Relaxed structures: NbNi2

In NbNi2, every Ni atom was replaced by Co, Cu or Ru. Each began in the structure of NbNi2, and the atoms and the lattice relaxed within its symmetry.

NbNi2 (Immm), relaxed in PBEsol (our DFT code):
{"group": "Immm", "cell": {"a": 2.726, "b": 3.544, "c": 7.843}, "sites": [["Nb", "2a", 0, 0, 0], ["Ni", "4i", 0, 0, 0.3283]]}

NbNi2 (Immm), relaxed in AM05 (VASP):
{"group": "Immm", "cell": {"a": 2.723, "b": 3.535, "c": 7.834}, "sites": [["Nb", "2a", 0, 0, 0], ["Ni", "4i", 0, 0, 0.3283]]}

NbCo2 (Immm), spin-polarized, relaxed in PBEsol (our DFT code):
{"group": "Immm", "cell": {"a": 2.683, "b": 3.507, "c": 7.985}, "sites": [["Co", "4i", 0, 0, 0.3209], ["Nb", "2a", 0, 0, 0]]}

NbCo2 (Immm), spin-polarized, relaxed in AM05 (VASP):
{"group": "Immm", "cell": {"a": 2.675, "b": 3.495, "c": 7.972}, "sites": [["Co", "4i", 0, 0, 0.3211], ["Nb", "2a", 0, 0, 0]]}

NbCo2 (Immm), spin-polarized, relaxed in SOGGA (VASP):
{"group": "Immm", "cell": {"a": 2.678, "b": 3.488, "c": 7.962}, "sites": [["Co", "4i", 0, 0, 0.3211], ["Nb", "2a", 0, 0, 0]]}

NbCu2 (Immm), relaxed in AM05 (VASP):
{"group": "Immm", "cell": {"a": 2.602, "b": 3.943, "c": 7.872}, "sites": [["Cu", "4i", 0, 0, 0.3302], ["Nb", "2a", 0, 0, 0]]}

NbCu2 (Immm), relaxed in SOGGA (VASP):
{"group": "Immm", "cell": {"a": 2.601, "b": 3.929, "c": 7.857}, "sites": [["Cu", "4i", 0, 0, 0.3301], ["Nb", "2a", 0, 0, 0]]}

NbRu2 (Immm), relaxed in AM05 (VASP):
{"group": "Immm", "cell": {"a": 2.763, "b": 3.785, "c": 8.427}, "sites": [["Nb", "2a", 0, 0, 0], ["Ru", "4i", 0, 0, 0.3243]]}

NbRu2 (Immm), relaxed in SOGGA (VASP):
{"group": "Immm", "cell": {"a": 2.761, "b": 3.783, "c": 8.416}, "sites": [["Nb", "2a", 0, 0, 0], ["Ru", "4i", 0, 0, 0.3244]]}

NbRu2 (Immm), relaxed in r2SCAN (our DFT code):
{"group": "Immm", "cell": {"a": 2.796, "b": 3.794, "c": 8.512}, "sites": [["Nb", "2a", 0, 0, 0], ["Ru", "4i", 0, 0, 0.3232]]}

NbCu2 (Immm), held on the lattice of NbNi2, relaxed in PBEsol (our DFT code):
{"group": "Immm", "cell": {"a": 2.726, "b": 3.544, "c": 7.843}, "sites": [["Cu", "4i", 0, 0, 0.3249], ["Nb", "2a", 0, 0, 0]]}

NbCu2 (Immm), held on the lattice of NbNi2, relaxed in AM05 (VASP):
{"group": "Immm", "cell": {"a": 2.723, "b": 3.535, "c": 7.834}, "sites": [["Cu", "4i", 0, 0, 0.3249], ["Nb", "2a", 0, 0, 0]]}

NbCu2 (Immm), held on the lattice of NbNi2, relaxed in SOGGA (VASP):
{"group": "Immm", "cell": {"a": 2.718, "b": 3.53, "c": 7.826}, "sites": [["Cu", "4i", 0, 0, 0.3248], ["Nb", "2a", 0, 0, 0]]}

NbCu2 (Immm), held on the lattice of NbNi2, relaxed in r2SCAN (our DFT code):
{"group": "Immm", "cell": {"a": 2.801, "b": 3.491, "c": 7.879}, "sites": [["Cu", "4i", 0, 0, 0.3239], ["Nb", "2a", 0, 0, 0]]}
